Relaxed structures from a DFT study of these cases:
- a 2-atom Rh cluster on Si(100)-(2×1), with one NH2 and one H on each dimer, and every NH2 on the same side of the row
- a single Rh adatom on Si(100)-(2×1), with one NH2 and one H on each dimer, and every NH2 on the same side of the row
- a 3-atom Rh cluster on Si(100)-(2×1), with one NH2 and one H on each dimer, and every NH2 on the same side of the row

They can include metastable forms and reference structures, such as a clean host or a free molecule. Learned potentials proposed many of the starting structures, and made any amorphous part.

A slab (H28N4RhSi56, net moment 1 μB), relaxed in r2SCAN+rVV10 with the first 32 atoms held:
89
Lattice="10.8715 0 0 0 10.8715 0 0 0 29.7" pbc="T T F"
H 0.806 0.806 2.006
H 6.239 0.804 2
H 1.912 1.912 2.006
H 7.35 1.914 2
H 3.524 3.524 2.006
H 8.957 3.522 2
H 4.63 4.63 2.006
H 10.068 4.632 2
H 0.804 6.239 2
H 6.242 6.242 2.006
H 7.348 7.348 2.006
H 1.914 7.35 2
H 3.522 8.957 2
H 8.959 8.959 2.006
H 4.632 10.068 2
H 10.066 10.066 2.006
Si 0 0 2.928
Si 5.436 0 2.928
Si 2.718 2.718 2.928
Si 8.154 2.718 2.928
Si 0 5.436 2.928
Si 5.436 5.436 2.928
Si 2.718 8.154 2.928
Si 8.154 8.154 2.928
Si 4.077 1.359 4.287
Si 9.513 1.359 4.287
Si 1.359 4.077 4.287
Si 6.795 4.077 4.287
Si 4.077 6.795 4.287
Si 9.513 6.795 4.287
Si 1.359 9.513 4.287
Si 6.795 9.513 4.287
Si 8.129 0.029 5.643
Si 5.449 2.706 5.637
Si 8.182 5.41 5.632
Si 2.69 5.46 5.643
Si 0.013 8.136 5.636
Si 2.75 10.842 5.649
Si 10.865 2.726 5.655
Si 5.424 8.166 5.651
Si 1.374 1.349 6.938
Si 4.066 4.075 6.92
Si 6.81 6.782 6.928
Si 9.512 9.517 6.914
Si 6.763 1.358 7.074
Si 9.512 4.083 7.056
Si 1.359 6.821 7.076
Si 4.086 9.502 7.09
Si 5.436 5.42 8.23
Si 8.169 8.153 8.236
Si 0.032 10.828 8.236
Si 2.746 2.699 8.257
Si 8.209 2.61 8.438
Si 0.119 5.382 8.46
Si 2.724 8.146 8.49
Si 5.44 10.864 8.492
Rh 9.009 4.585 9.498
Si 9.602 1.211 9.716
Si 4.018 1.412 9.749
Si 4.146 6.696 9.705
Si 6.888 9.44 9.711
Si 1.305 9.567 9.749
Si 1.488 3.978 9.77
Si 6.691 4.172 9.755
Si 9.422 6.911 9.766
Si 5.912 7.668 10.906
Si 2.216 0.499 10.955
Si 0.481 2.185 10.959
Si 4.965 3.182 10.975
Si 3.288 4.914 10.995
Si 7.638 5.959 11.041
Si 10.4 8.646 10.987
Si 8.661 10.326 10.989
H 2.586 0.129 12.357
H 5.329 2.8 12.379
H 10.793 8.271 12.383
H 7.891 5.694 12.492
N 5.393 8.161 12.476
N 10.808 2.45 12.599
N 3.045 5.434 12.647
N 8.119 10.675 12.61
H 7.245 0.311 12.676
H 10.03 3.091 12.702
H 2.294 6.09 12.82
H 4.819 7.515 13.001
H 6.048 8.65 13.071
H 8.802 0.256 13.207
H 0.64 2.673 13.29
H 3.037 4.719 13.361

A slab (H28N4RhSi56), relaxed in PBEsol with the first 32 atoms held:
89
Lattice="10.8715 0 0 0 10.8715 0 0 0 29.7" pbc="T T F"
H 0.806 0.806 2.006
H 6.239 0.804 2
H 1.912 1.912 2.006
H 7.35 1.914 2
H 3.524 3.524 2.006
H 8.957 3.522 2
H 4.63 4.63 2.006
H 10.068 4.632 2
H 0.804 6.239 2
H 6.242 6.242 2.006
H 7.348 7.348 2.006
H 1.914 7.35 2
H 3.522 8.957 2
H 8.959 8.959 2.006
H 4.632 10.068 2
H 10.066 10.066 2.006
Si 0 0 2.928
Si 5.436 0 2.928
Si 2.718 2.718 2.928
Si 8.154 2.718 2.928
Si 0 5.436 2.928
Si 5.436 5.436 2.928
Si 2.718 8.154 2.928
Si 8.154 8.154 2.928
Si 4.077 1.359 4.287
Si 9.513 1.359 4.287
Si 1.359 4.077 4.287
Si 6.795 4.077 4.287
Si 4.077 6.795 4.287
Si 9.513 6.795 4.287
Si 1.359 9.513 4.287
Si 6.795 9.513 4.287
Si 8.126 0.034 5.638
Si 5.448 2.705 5.633
Si 8.187 5.407 5.625
Si 2.684 5.463 5.638
Si 0.012 8.136 5.632
Si 5.426 8.165 5.647
Si 2.754 10.84 5.648
Si 10.863 2.728 5.652
Si 1.376 1.353 6.932
Si 4.059 4.075 6.908
Si 6.816 6.779 6.921
Si 9.508 9.52 6.904
Si 6.762 1.361 7.07
Si 9.515 4.088 7.053
Si 1.356 6.824 7.071
Si 4.093 9.501 7.087
Si 5.448 5.404 8.21
Si 8.178 8.149 8.227
Si 0.041 10.82 8.223
Si 2.748 2.7 8.254
Si 8.221 2.6 8.419
Si 0.135 5.369 8.444
Si 2.734 8.139 8.478
Si 5.45 10.857 8.489
Rh 9.015 4.582 9.483
Si 9.607 1.203 9.699
Si 4.022 1.408 9.736
Si 6.697 4.155 9.735
Si 4.159 6.683 9.678
Si 9.44 6.904 9.743
Si 6.897 9.431 9.711
Si 1.314 9.561 9.733
Si 1.492 3.977 9.776
Si 2.214 0.5 10.931
Si 0.479 2.175 10.946
Si 5.937 7.632 10.883
Si 4.972 3.176 10.958
Si 3.31 4.913 10.981
Si 7.655 5.94 11.007
Si 10.41 8.636 10.963
Si 8.679 10.313 10.975
H 2.588 0.136 12.347
H 5.338 2.79 12.372
H 10.805 8.267 12.372
H 7.897 5.685 12.474
N 5.41 8.066 12.473
N 10.8 2.407 12.596
N 3.094 5.472 12.632
N 8.168 10.673 12.607
H 7.272 0.287 12.683
H 10.033 3.074 12.705
H 2.362 6.169 12.784
H 4.835 7.377 12.967
H 6.069 8.535 13.096
H 8.863 0.302 13.169
H 0.642 2.597 13.301
H 3.033 4.754 13.355

A slab (H28N4Rh2Si56), relaxed in r2SCAN+rVV10 with the first 32 atoms held:
90
Lattice="10.8715 0 0 0 10.8715 0 0 0 29.7" pbc="T T F"
H 0.806 0.806 2.006
H 6.239 0.804 2
H 1.912 1.912 2.006
H 7.35 1.914 2
H 3.524 3.524 2.006
H 8.957 3.522 2
H 4.63 4.63 2.006
H 10.068 4.632 2
H 0.804 6.239 2
H 6.242 6.242 2.006
H 7.348 7.348 2.006
H 1.914 7.35 2
H 3.522 8.957 2
H 8.959 8.959 2.006
H 4.632 10.068 2
H 10.066 10.066 2.006
Si 0 0 2.928
Si 5.436 0 2.928
Si 2.718 2.718 2.928
Si 8.154 2.718 2.928
Si 0 5.436 2.928
Si 5.436 5.436 2.928
Si 2.718 8.154 2.928
Si 8.154 8.154 2.928
Si 4.077 1.359 4.287
Si 9.513 1.359 4.287
Si 1.359 4.077 4.287
Si 6.795 4.077 4.287
Si 4.077 6.795 4.287
Si 9.513 6.795 4.287
Si 1.359 9.513 4.287
Si 6.795 9.513 4.287
Si 8.138 0.017 5.642
Si 5.439 2.7 5.626
Si 10.854 2.735 5.649
Si 8.169 5.428 5.645
Si 0.029 8.124 5.64
Si 2.704 5.449 5.651
Si 5.413 8.181 5.656
Si 2.74 10.857 5.663
Si 4.077 4.064 6.934
Si 6.796 6.803 6.938
Si 9.513 9.493 6.915
Si 6.759 1.347 7.033
Si 1.364 1.37 6.952
Si 9.531 4.092 7.055
Si 1.381 6.804 7.077
Si 4.086 9.52 7.104
Si 5.437 5.432 8.245
Si 0.009 10.828 8.244
Si 2.751 2.7 8.287
Si 8.178 8.144 8.268
Si 8.084 2.747 8.381
Si 0.039 5.443 8.457
Si 2.731 8.153 8.503
Si 5.476 10.869 8.503
Si 9.566 1.377 9.53
Si 6.722 4.136 9.726
Si 4.192 6.746 9.729
Si 9.476 6.825 9.725
Si 4.051 1.412 9.76
Rh 10.129 3.608 9.813
Si 1.554 4.061 9.762
Si 6.918 9.452 9.766
Si 1.298 9.577 9.767
Si 7.67 5.917 10.949
Si 2.259 0.496 10.98
Si 4.953 3.229 10.972
Si 3.301 4.99 11.012
Si 5.979 7.658 10.971
Si 10.43 8.551 10.989
Si 8.704 10.184 11.147
Si 0.705 2.306 11.198
Rh 9.57 1.315 11.742
H 2.656 0.077 12.369
H 5.352 2.855 12.369
H 8.032 5.55 12.355
H 10.85 8.14 12.371
N 5.598 8.123 12.615
N 3.036 5.511 12.663
H 5.04 8.965 12.697
H 2.421 6.306 12.781
N 8.321 10.613 12.843
N 0.209 2.511 12.924
H 7.367 10.838 13.092
H 10.796 3.431 13.238
H 5.143 7.391 13.151
H 2.775 4.792 13.325
H 8.742 10.067 13.583
H 0.693 2.017 13.662

A slab (H28N4Rh2Si56), relaxed in r2SCAN+rVV10 with the first 32 atoms held:
90
Lattice="10.8715 0 0 0 10.8715 0 0 0 29.7" pbc="T T F"
H 0.806 0.806 2.006
H 6.239 0.804 2
H 1.912 1.912 2.006
H 7.35 1.914 2
H 3.524 3.524 2.006
H 8.957 3.522 2
H 4.63 4.63 2.006
H 10.068 4.632 2
H 0.804 6.239 2
H 6.242 6.242 2.006
H 7.348 7.348 2.006
H 1.914 7.35 2
H 3.522 8.957 2
H 8.959 8.959 2.006
H 4.632 10.068 2
H 10.066 10.066 2.006
Si 0 0 2.928
Si 5.436 0 2.928
Si 2.718 2.718 2.928
Si 8.154 2.718 2.928
Si 0 5.436 2.928
Si 5.436 5.436 2.928
Si 2.718 8.154 2.928
Si 8.154 8.154 2.928
Si 4.077 1.359 4.287
Si 9.513 1.359 4.287
Si 1.359 4.077 4.287
Si 6.795 4.077 4.287
Si 4.077 6.795 4.287
Si 9.513 6.795 4.287
Si 1.359 9.513 4.287
Si 6.795 9.513 4.287
Si 2.721 0.021 5.614
Si 5.455 2.701 5.649
Si 2.692 5.45 5.636
Si 0.013 8.134 5.635
Si 5.434 8.148 5.626
Si 8.149 0.02 5.665
Si 10.866 2.719 5.659
Si 8.152 5.431 5.67
Si 4.054 4.062 6.926
Si 1.372 1.352 6.982
Si 1.313 6.755 7.025
Si 6.746 6.778 6.997
Si 9.534 9.501 6.953
Si 4.143 9.595 6.956
Si 6.807 1.378 7.079
Si 9.496 4.046 7.065
Si 2.689 8.295 8.209
Si 2.717 2.744 8.305
Si 5.346 5.402 8.319
Si 8.139 8.16 8.264
Si 0.099 10.773 8.309
Si 5.452 10.866 8.442
Si 8.178 2.704 8.489
Si 10.764 5.405 8.493
Rh 1.544 6.691 9.466
Si 9.647 1.271 9.713
Si 4.006 1.355 9.711
Si 6.868 9.487 9.727
Si 1.515 4.089 9.837
Si 6.711 4.114 9.751
Si 9.356 6.854 9.792
Si 3.931 6.413 9.956
Si 1.326 9.487 9.968
Rh 3.595 8.611 10.24
Si 2.216 0.548 11.026
Si 0.479 2.294 10.987
Si 5.08 2.963 11.011
Si 7.471 6.007 10.956
Si 10.264 8.654 11.038
Si 8.631 10.439 10.985
Si 5.833 7.843 11.08
Si 3.395 4.612 11.286
H 5.593 2.438 12.318
H 2.64 0.284 12.442
H 7.786 5.678 12.384
N 10.698 2.725 12.527
H 10.572 8.267 12.451
N 8.286 0.127 12.603
H 7.742 0.981 12.652
N 5.928 8.267 12.783
N 3.065 4.973 12.942
H 10.159 2.029 13.027
H 5.261 8.959 13.101
H 0.356 3.309 13.157
H 2.463 5.751 13.172
H 7.842 10.302 13.194
H 5.923 7.49 13.431
H 2.993 4.231 13.62

A slab (H28N4Rh2Si56), relaxed in r2SCAN+rVV10 with the first 32 atoms held:
90
Lattice="10.8715 0 0 0 10.8715 0 0 0 29.7" pbc="T T F"
H 0.806 0.806 2.006
H 6.239 0.804 2
H 1.912 1.912 2.006
H 7.35 1.914 2
H 3.524 3.524 2.006
H 8.957 3.522 2
H 4.63 4.63 2.006
H 10.068 4.632 2
H 0.804 6.239 2
H 6.242 6.242 2.006
H 7.348 7.348 2.006
H 1.914 7.35 2
H 3.522 8.957 2
H 8.959 8.959 2.006
H 4.632 10.068 2
H 10.066 10.066 2.006
Si 0 0 2.928
Si 5.436 0 2.928
Si 2.718 2.718 2.928
Si 8.154 2.718 2.928
Si 0 5.436 2.928
Si 5.436 5.436 2.928
Si 2.718 8.154 2.928
Si 8.154 8.154 2.928
Si 4.077 1.359 4.287
Si 9.513 1.359 4.287
Si 1.359 4.077 4.287
Si 6.795 4.077 4.287
Si 4.077 6.795 4.287
Si 9.513 6.795 4.287
Si 1.359 9.513 4.287
Si 6.795 9.513 4.287
Si 8.137 0.007 5.614
Si 5.449 2.706 5.624
Si 2.711 5.45 5.648
Si 8.187 5.422 5.638
Si 0.022 8.132 5.646
Si 10.835 2.752 5.671
Si 5.417 8.164 5.656
Si 2.738 10.846 5.65
Si 1.36 1.368 6.931
Si 4.084 4.063 6.944
Si 6.815 6.787 6.935
Si 9.499 9.511 6.918
Si 6.77 1.329 7.007
Si 9.539 4.165 7.103
Si 1.396 6.819 7.073
Si 4.067 9.497 7.088
Si 10.869 10.859 8.226
Si 8.178 2.634 8.337
Si 2.735 2.697 8.269
Si 5.458 5.416 8.256
Si 8.177 8.144 8.26
Si 5.432 10.869 8.446
Si 0.164 5.469 8.519
Si 2.709 8.157 8.521
Rh 9.131 4.515 9.571
Si 3.99 1.355 9.728
Si 9.664 1.376 9.71
Si 4.203 6.727 9.73
Si 9.512 6.908 9.737
Si 6.872 9.479 9.683
Si 1.571 4.02 9.816
Si 1.228 9.574 9.779
Si 6.761 4.317 9.87
Rh 7.409 2.239 10.475
Si 5.969 7.719 10.939
Si 8.609 10.498 10.866
Si 2.211 0.469 10.969
Si 0.563 2.226 10.997
Si 3.497 4.848 10.984
Si 10.296 8.709 11.042
Si 5.074 2.92 11.078
Si 7.703 6.037 11.08
N 7.875 0.661 12.136
H 2.616 0.088 12.358
H 10.693 8.375 12.448
H 7.967 5.782 12.532
N 5.378 8.138 12.52
N 10.787 2.464 12.611
H 4.934 2.656 12.553
H 7.081 0.315 12.663
H 10.131 3.235 12.683
N 3.298 5.333 12.656
H 8.543 1.11 12.759
H 2.585 6.029 12.839
H 4.826 7.409 12.961
H 6.037 8.51 13.191
H 3.223 4.591 13.339
H 0.586 2.529 13.366

A slab (H28N4Rh2Si56), relaxed in PBEsol with the first 32 atoms held:
90
Lattice="10.8715 0 0 0 10.8715 0 0 0 29.7" pbc="T T F"
H 0.806 0.806 2.006
H 6.239 0.804 2
H 1.912 1.912 2.006
H 7.35 1.914 2
H 3.524 3.524 2.006
H 8.957 3.522 2
H 4.63 4.63 2.006
H 10.068 4.632 2
H 0.804 6.239 2
H 6.242 6.242 2.006
H 7.348 7.348 2.006
H 1.914 7.35 2
H 3.522 8.957 2
H 8.959 8.959 2.006
H 4.632 10.068 2
H 10.066 10.066 2.006
Si 0 0 2.928
Si 5.436 0 2.928
Si 2.718 2.718 2.928
Si 8.154 2.718 2.928
Si 0 5.436 2.928
Si 5.436 5.436 2.928
Si 2.718 8.154 2.928
Si 8.154 8.154 2.928
Si 4.077 1.359 4.287
Si 9.513 1.359 4.287
Si 1.359 4.077 4.287
Si 6.795 4.077 4.287
Si 4.077 6.795 4.287
Si 9.513 6.795 4.287
Si 1.359 9.513 4.287
Si 6.795 9.513 4.287
Si 8.138 0.004 5.61
Si 5.449 2.701 5.618
Si 2.71 5.449 5.643
Si 8.193 5.421 5.634
Si 0.021 8.129 5.644
Si 2.744 10.841 5.648
Si 10.833 2.754 5.67
Si 5.418 8.163 5.652
Si 1.364 1.367 6.92
Si 4.079 4.053 6.932
Si 6.821 6.786 6.928
Si 9.491 9.502 6.915
Si 6.763 1.318 6.998
Si 9.55 4.177 7.1
Si 1.401 6.819 7.065
Si 4.07 9.49 7.085
Si 5.466 5.399 8.228
Si 0.011 10.842 8.204
Si 8.176 2.636 8.3
Si 2.735 2.692 8.268
Si 8.174 8.138 8.271
Si 5.433 10.858 8.445
Si 0.196 5.463 8.526
Si 2.717 8.147 8.515
Rh 9.149 4.509 9.549
Si 9.681 1.396 9.647
Si 3.99 1.344 9.717
Si 4.215 6.705 9.702
Si 9.537 6.903 9.722
Si 6.865 9.475 9.699
Si 1.601 4.024 9.831
Si 6.77 4.306 9.838
Si 1.233 9.565 9.765
Rh 7.451 2.233 10.464
Si 8.622 10.522 10.82
Si 5.98 7.677 10.921
Si 2.199 0.472 10.951
Si 0.557 2.229 10.968
Si 3.567 4.809 10.968
Si 7.735 6.021 11.05
Si 10.291 8.724 11.018
Si 5.131 2.874 11.058
N 7.969 0.743 12.1
H 2.604 0.086 12.352
H 10.685 8.408 12.441
H 4.948 2.637 12.548
H 7.975 5.755 12.516
N 5.343 7.993 12.509
N 10.714 2.455 12.568
H 10.072 3.254 12.593
H 7.205 0.425 12.701
H 8.714 1.193 12.657
N 3.408 5.273 12.663
H 2.579 5.815 12.913
H 4.778 7.215 12.875
H 5.969 8.347 13.232
H 0.503 2.537 13.344
H 3.528 4.509 13.331

A slab (H28N4Rh2Si56), relaxed in rev-vdW-DF2 with the first 32 atoms held:
90
Lattice="10.8715 0 0 0 10.8715 0 0 0 29.7" pbc="T T F"
H 0.806 0.806 2.006
H 6.239 0.804 2
H 1.912 1.912 2.006
H 7.35 1.914 2
H 3.524 3.524 2.006
H 8.957 3.522 2
H 4.63 4.63 2.006
H 10.068 4.632 2
H 0.804 6.239 2
H 6.242 6.242 2.006
H 7.348 7.348 2.006
H 1.914 7.35 2
H 3.522 8.957 2
H 8.959 8.959 2.006
H 4.632 10.068 2
H 10.066 10.066 2.006
Si 0 0 2.928
Si 5.436 0 2.928
Si 2.718 2.718 2.928
Si 8.154 2.718 2.928
Si 0 5.436 2.928
Si 5.436 5.436 2.928
Si 2.718 8.154 2.928
Si 8.154 8.154 2.928
Si 4.077 1.359 4.287
Si 9.513 1.359 4.287
Si 1.359 4.077 4.287
Si 6.795 4.077 4.287
Si 4.077 6.795 4.287
Si 9.513 6.795 4.287
Si 1.359 9.513 4.287
Si 6.795 9.513 4.287
Si 8.137 0.007 5.624
Si 5.447 2.708 5.633
Si 10.834 2.752 5.681
Si 8.187 5.423 5.65
Si 2.711 5.451 5.656
Si 0.019 8.135 5.655
Si 5.417 8.166 5.666
Si 2.739 10.847 5.66
Si 1.363 1.37 6.949
Si 9.497 9.512 6.941
Si 6.766 1.329 7.021
Si 4.082 4.064 6.963
Si 6.818 6.792 6.956
Si 9.54 4.166 7.123
Si 1.399 6.827 7.085
Si 4.07 9.502 7.108
Si 2.733 2.703 8.3
Si 5.457 5.422 8.279
Si 8.175 8.15 8.298
Si 0.005 10.856 8.251
Si 8.173 2.632 8.359
Si 5.431 0.008 8.477
Si 0.172 5.476 8.542
Si 2.711 8.162 8.546
Rh 9.141 4.521 9.62
Si 9.671 1.383 9.734
Si 6.873 9.497 9.728
Si 3.99 1.365 9.768
Si 4.204 6.735 9.763
Si 9.52 6.915 9.775
Si 1.234 9.575 9.818
Si 1.574 4.035 9.854
Si 6.755 4.34 9.91
Rh 7.41 2.255 10.526
Si 8.622 10.508 10.909
Si 2.211 0.475 11.018
Si 0.559 2.241 11.034
Si 3.502 4.856 11.032
Si 5.961 7.739 10.985
Si 5.077 2.919 11.14
Si 7.703 6.054 11.139
Si 10.307 8.709 11.094
N 7.91 0.702 12.189
H 2.625 0.086 12.414
H 10.715 8.369 12.506
H 4.914 2.642 12.623
H 7.963 5.784 12.599
N 5.339 8.169 12.563
N 10.757 2.495 12.651
H 10.108 3.285 12.701
N 3.295 5.372 12.709
H 7.124 0.364 12.75
H 8.609 1.155 12.791
H 2.577 6.08 12.877
H 4.802 7.425 13.019
H 5.974 8.597 13.237
H 0.56 2.573 13.414
H 3.212 4.634 13.41

A slab (H28N4Rh3Si56, net moment 1 μB), relaxed in r2SCAN+rVV10 with the first 32 atoms held:
91
Lattice="10.8715 0 0 0 10.8715 0 0 0 29.7" pbc="T T F"
H 0.806 0.806 2.006
H 6.239 0.804 2
H 1.912 1.912 2.006
H 7.35 1.914 2
H 3.524 3.524 2.006
H 8.957 3.522 2
H 4.63 4.63 2.006
H 10.068 4.632 2
H 0.804 6.239 2
H 6.242 6.242 2.006
H 7.348 7.348 2.006
H 1.914 7.35 2
H 3.522 8.957 2
H 8.959 8.959 2.006
H 4.632 10.068 2
H 10.066 10.066 2.006
Si 0 0 2.928
Si 5.436 0 2.928
Si 2.718 2.718 2.928
Si 8.154 2.718 2.928
Si 0 5.436 2.928
Si 5.436 5.436 2.928
Si 2.718 8.154 2.928
Si 8.154 8.154 2.928
Si 4.077 1.359 4.287
Si 9.513 1.359 4.287
Si 1.359 4.077 4.287
Si 6.795 4.077 4.287
Si 4.077 6.795 4.287
Si 9.513 6.795 4.287
Si 1.359 9.513 4.287
Si 6.795 9.513 4.287
Si 8.126 0.04 5.644
Si 10.863 2.701 5.628
Si 2.726 5.435 5.637
Si 8.168 5.424 5.647
Si 0 8.164 5.626
Si 5.426 8.162 5.644
Si 2.742 10.857 5.65
Si 5.447 2.7 5.671
Si 9.51 9.552 6.928
Si 1.391 1.38 6.953
Si 4.037 4.037 6.988
Si 9.497 4.015 7.018
Si 1.35 6.798 6.979
Si 6.803 6.805 6.962
Si 6.801 1.363 7.104
Si 4.101 9.518 7.061
Si 0.018 5.391 8.288
Si 5.447 5.406 8.27
Si 8.136 8.238 8.265
Si 0.036 10.87 8.256
Si 2.573 2.818 8.385
Si 2.731 8.126 8.407
Si 5.422 0.007 8.49
Si 8.182 2.72 8.505
Si 9.39 6.738 9.509
Si 3.958 1.41 9.705
Si 9.716 1.374 9.735
Si 4.097 6.686 9.73
Si 1.321 9.53 9.717
Si 6.728 4.116 9.805
Si 6.829 9.46 9.773
Rh 1.151 3.992 9.93
Rh 1.019 6.976 9.907
Si 3.137 4.765 10.787
Si 7.649 5.955 10.947
Si 10.288 8.69 10.911
Si 8.642 10.493 10.918
Si 2.31 0.35 11.003
Si 4.92 3.14 10.972
Si 5.898 7.607 11.002
Si 0.698 2.106 11.198
Si 0.712 5.417 11.702
Rh 9.741 6.677 11.88
H 2.784 10.744 12.347
H 5.223 2.833 12.406
N 8.212 0.176 12.495
N 2.509 5.407 12.464
H 8.249 5.955 12.536
H 10.313 8.264 12.544
N 5.393 7.897 12.654
H 2.92 6.288 12.774
H 4.856 8.738 12.826
N 0.145 2.055 12.851
H 8.914 0.731 12.972
H 7.735 10.428 13.133
H 2.619 4.723 13.209
H 10.533 2.846 13.253
H 6.11 7.805 13.362
H 0.633 1.512 13.545

A slab (H28N4Rh3Si56, net moment 0.8 μB), relaxed in PBEsol with the first 32 atoms held:
91
Lattice="10.8715 0 0 0 10.8715 0 0 0 29.7" pbc="T T F"
H 0.806 0.806 2.006
H 6.239 0.804 2
H 1.912 1.912 2.006
H 7.35 1.914 2
H 3.524 3.524 2.006
H 8.957 3.522 2
H 4.63 4.63 2.006
H 10.068 4.632 2
H 0.804 6.239 2
H 6.242 6.242 2.006
H 7.348 7.348 2.006
H 1.914 7.35 2
H 3.522 8.957 2
H 8.959 8.959 2.006
H 4.632 10.068 2
H 10.066 10.066 2.006
Si 0 0 2.928
Si 5.436 0 2.928
Si 2.718 2.718 2.928
Si 8.154 2.718 2.928
Si 0 5.436 2.928
Si 5.436 5.436 2.928
Si 2.718 8.154 2.928
Si 8.154 8.154 2.928
Si 4.077 1.359 4.287
Si 9.513 1.359 4.287
Si 1.359 4.077 4.287
Si 6.795 4.077 4.287
Si 4.077 6.795 4.287
Si 9.513 6.795 4.287
Si 1.359 9.513 4.287
Si 6.795 9.513 4.287
Si 8.123 0.043 5.64
Si 10.865 2.696 5.62
Si 2.728 5.434 5.638
Si 8.164 5.429 5.644
Si 5.427 8.161 5.637
Si 10.87 8.163 5.627
Si 2.744 10.856 5.645
Si 5.447 2.699 5.671
Si 1.395 1.382 6.945
Si 9.507 9.556 6.923
Si 4.037 4.035 6.988
Si 9.486 4.003 6.996
Si 1.35 6.798 6.979
Si 6.803 6.812 6.961
Si 4.109 9.52 7.049
Si 6.798 1.361 7.103
Si 0.043 10.868 8.245
Si 0.034 5.348 8.259
Si 5.449 5.409 8.264
Si 8.133 8.247 8.267
Si 2.563 2.824 8.385
Si 2.742 8.131 8.388
Si 5.423 0.002 8.488
Si 8.18 2.721 8.496
Si 9.389 6.698 9.448
Si 3.948 1.403 9.69
Si 9.727 1.382 9.714
Si 4.088 6.691 9.715
Si 1.327 9.517 9.695
Si 6.731 4.123 9.793
Rh 1.034 6.961 9.842
Si 6.826 9.458 9.786
Rh 1.144 3.99 9.91
Si 3.143 4.756 10.746
Si 10.273 8.668 10.831
Si 4.919 3.138 10.94
Si 7.649 5.959 10.937
Si 8.665 10.495 10.898
Si 2.297 0.347 10.988
Si 5.89 7.592 10.996
Si 0.694 2.107 11.177
Si 0.739 5.425 11.682
Rh 9.744 6.662 11.812
H 2.775 10.745 12.344
H 5.215 2.841 12.391
N 2.532 5.403 12.439
N 8.333 0.174 12.501
H 10.277 8.202 12.503
H 8.312 6.005 12.559
H 2.968 6.285 12.748
N 5.358 7.865 12.651
N 0.109 2.05 12.834
H 4.84 8.73 12.819
H 9.072 0.761 12.909
H 10.539 2.886 13.221
H 2.644 4.703 13.183
H 7.923 10.416 13.189
H 6.078 7.755 13.367
H 0.662 1.558 13.534

A slab (H28N4Rh3Si56), relaxed in rev-vdW-DF2 with the first 32 atoms held:
91
Lattice="10.8715 0 0 0 10.8715 0 0 0 29.7" pbc="T T F"
H 0.806 0.806 2.006
H 6.239 0.804 2
H 1.912 1.912 2.006
H 7.35 1.914 2
H 3.524 3.524 2.006
H 8.957 3.522 2
H 4.63 4.63 2.006
H 10.068 4.632 2
H 0.804 6.239 2
H 6.242 6.242 2.006
H 7.348 7.348 2.006
H 1.914 7.35 2
H 3.522 8.957 2
H 8.959 8.959 2.006
H 4.632 10.068 2
H 10.066 10.066 2.006
Si 0 0 2.928
Si 5.436 0 2.928
Si 2.718 2.718 2.928
Si 8.154 2.718 2.928
Si 0 5.436 2.928
Si 5.436 5.436 2.928
Si 2.718 8.154 2.928
Si 8.154 8.154 2.928
Si 4.077 1.359 4.287
Si 9.513 1.359 4.287
Si 1.359 4.077 4.287
Si 6.795 4.077 4.287
Si 4.077 6.795 4.287
Si 9.513 6.795 4.287
Si 1.359 9.513 4.287
Si 6.795 9.513 4.287
Si 10.864 2.7 5.64
Si 2.726 5.434 5.642
Si 10.867 8.168 5.635
Si 8.126 0.041 5.655
Si 5.443 2.702 5.684
Si 8.167 5.427 5.66
Si 5.428 8.16 5.653
Si 2.742 10.855 5.662
Si 1.389 1.378 6.978
Si 4.029 4.037 7.012
Si 9.5 4.019 7.037
Si 1.343 6.795 6.982
Si 6.802 6.805 6.988
Si 9.507 9.553 6.954
Si 6.801 1.367 7.125
Si 4.102 9.513 7.079
Si 0.038 5.381 8.323
Si 5.443 5.405 8.301
Si 8.135 8.237 8.306
Si 0.033 10.87 8.294
Si 2.562 2.822 8.425
Si 2.722 8.113 8.419
Si 5.419 0.008 8.513
Si 8.186 2.726 8.534
Si 9.384 6.722 9.548
Si 3.954 1.407 9.74
Si 1.327 9.52 9.746
Si 9.726 1.39 9.781
Si 6.728 4.116 9.84
Si 4.082 6.681 9.766
Si 6.822 9.467 9.815
Rh 1.144 3.995 9.989
Rh 0.989 6.995 9.982
Si 3.148 4.76 10.849
Si 4.933 3.124 11.022
Si 7.625 5.958 11.013
Si 5.872 7.615 11.044
Si 10.282 8.712 10.991
Si 8.63 10.52 10.966
Si 2.318 0.329 11.054
Si 0.716 2.1 11.267
Si 0.691 5.425 11.776
Rh 9.699 6.692 11.953
H 2.816 10.704 12.395
N 8.186 0.216 12.546
H 5.25 2.802 12.46
N 2.518 5.41 12.536
H 8.22 5.947 12.624
H 10.297 8.291 12.63
N 5.325 7.91 12.698
H 2.94 6.298 12.845
N 0.152 2.048 12.929
H 4.775 8.758 12.85
H 8.893 0.777 13.028
H 7.702 10.465 13.192
H 10.569 2.861 13.343
H 2.633 4.721 13.29
H 6.032 7.828 13.43
H 0.632 1.48 13.624
